Relaxed surfaces of GaP (P42/mnm)

Miller indices refer to the conventional cell with roughly a = 6.7 Å, c = 3.9 Å. A slab's termination, or an adsorbate's site, needn't be the most stable one. Unless it was free, the lattice is the bulk crystal's, which may come from another functional.

A (100) slab (8 Ga and 8 P atoms), relaxed in r2SCAN:
16
Lattice="3.8585 0 0 0 6.655 0 0 0 24.9106" pbc="T T F"
P 0 1.338 6.846
Ga 0 5.838 7.51
Ga 1.929 2.113 7.931
P 1.929 4.594 7.892
P 1.929 2.109 10.344
Ga 1.929 4.477 10.314
P 0 5.449 11.227
Ga 0 1.19 11.293
Ga 0 5.465 13.618
P 0 1.206 13.684
Ga 1.929 2.178 14.597
P 1.929 4.546 14.567
P 1.929 2.061 17.019
Ga 1.929 4.542 16.98
Ga 0 0.817 17.4
P 0 5.317 18.065

A (301) slab (24 Ga and 24 P atoms), relaxed in r2SCAN:
48
Lattice="6.655 0 0 0 13.3522 0 0 0 23.746" pbc="T T F"
P 2.054 0.523 6.862
P 1.273 7.199 6.862
P 5.461 2.877 6.956
P 4.521 9.553 6.956
Ga 4.248 0.993 7.387
Ga 5.734 7.669 7.387
Ga 0.973 2.409 7.586
Ga 2.355 9.085 7.586
Ga 4.514 3.906 8.848
Ga 5.469 10.582 8.848
P 2.106 3.96 8.896
P 1.221 10.636 8.896
Ga 1.161 6.113 8.988
Ga 2.166 12.79 8.988
P 5.413 6.075 9.096
P 4.569 12.751 9.096
P 1.238 0.631 10.801
P 2.089 7.307 10.801
Ga 5.499 0.61 10.88
Ga 4.483 7.286 10.88
Ga 2.199 2.775 10.988
P 4.582 2.765 10.977
P 5.4 9.442 10.977
Ga 1.129 9.451 10.988
P 1.255 3.967 12.769
Ga 5.526 3.957 12.758
P 2.073 10.643 12.769
Ga 4.456 10.633 12.758
Ga 2.172 6.123 12.866
P 4.566 6.101 12.945
Ga 1.156 12.799 12.866
P 5.417 12.777 12.945
P 2.086 0.657 14.65
P 1.242 7.333 14.65
Ga 4.489 0.619 14.757
P 5.434 2.772 14.85
Ga 5.494 7.295 14.757
P 4.549 9.448 14.85
Ga 1.186 2.827 14.898
Ga 2.141 9.503 14.898
Ga 4.3 4.323 16.16
Ga 5.682 10.999 16.16
Ga 0.921 5.739 16.358
Ga 2.407 12.415 16.358
P 2.134 3.855 16.79
P 1.194 10.531 16.79
P 5.382 6.21 16.884
P 4.601 12.886 16.884

A (110) slab (12 Ga and 12 P atoms), relaxed in r2SCAN:
24
Lattice="3.8585 0 0 0 9.4116 0 0 0 28.0574" pbc="T T F"
P 0 6.554 7.03
Ga 1.929 7.717 7.696
P 1.929 0.374 8.599
Ga 0 5.22 8.842
Ga 0 0.135 9.908
P 1.929 4.646 9.979
P 0 7.72 11.561
P 0 1.749 11.717
Ga 1.929 6.401 11.704
Ga 1.929 3.054 11.804
Ga 0 9.368 13.279
P 1.929 4.777 13.445
P 1.929 9.341 14.612
Ga 0 4.75 14.778
Ga 1.929 1.652 16.253
P 0 2.957 16.34
Ga 1.929 7.717 16.354
P 0 6.397 16.496
P 1.929 0.06 18.079
Ga 0 4.571 18.149
Ga 0 8.898 19.215
P 1.929 4.332 19.458
Ga 1.929 6.4 20.361
P 0 7.564 21.028

A (201) slab (20 Ga and 20 P atoms), relaxed in r2SCAN:
40
Lattice="6.655 0 0 0 10.1903 0 0 0 25.8657" pbc="T T F"
P 2.041 10.184 6.858
P 5.465 2.303 7.393
Ga 4.222 0.393 7.462
Ga 0.979 1.722 7.915
P 1.322 6.52 8.047
Ga 5.818 6.82 8.637
Ga 2.067 8.641 8.702
P 4.494 8.689 8.847
Ga 4.525 2.956 9.448
P 2.117 3.015 9.472
Ga 1.205 5.127 9.972
P 5.447 5.029 10.109
P 1.219 9.557 10.726
Ga 5.482 9.54 10.833
Ga 2.167 1.448 11.289
P 4.551 1.438 11.329
P 2.116 5.93 11.984
Ga 4.499 5.889 12.076
Ga 1.179 8.003 12.546
P 5.445 7.964 12.617
P 1.21 2.3 13.249
Ga 5.476 2.261 13.319
Ga 2.156 4.375 13.79
P 4.539 4.334 13.882
P 2.104 8.826 14.537
Ga 4.488 8.816 14.577
Ga 1.173 0.723 15.033
P 5.436 0.707 15.139
P 1.208 5.235 15.757
Ga 5.45 5.137 15.894
P 4.538 7.249 16.393
Ga 2.13 7.308 16.418
P 2.161 1.575 17.018
Ga 4.588 1.623 17.163
Ga 0.837 3.444 17.228
P 5.333 3.744 17.818
Ga 5.676 8.542 17.951
Ga 2.433 9.871 18.403
P 1.19 7.961 18.473
P 4.614 0.08 19.008
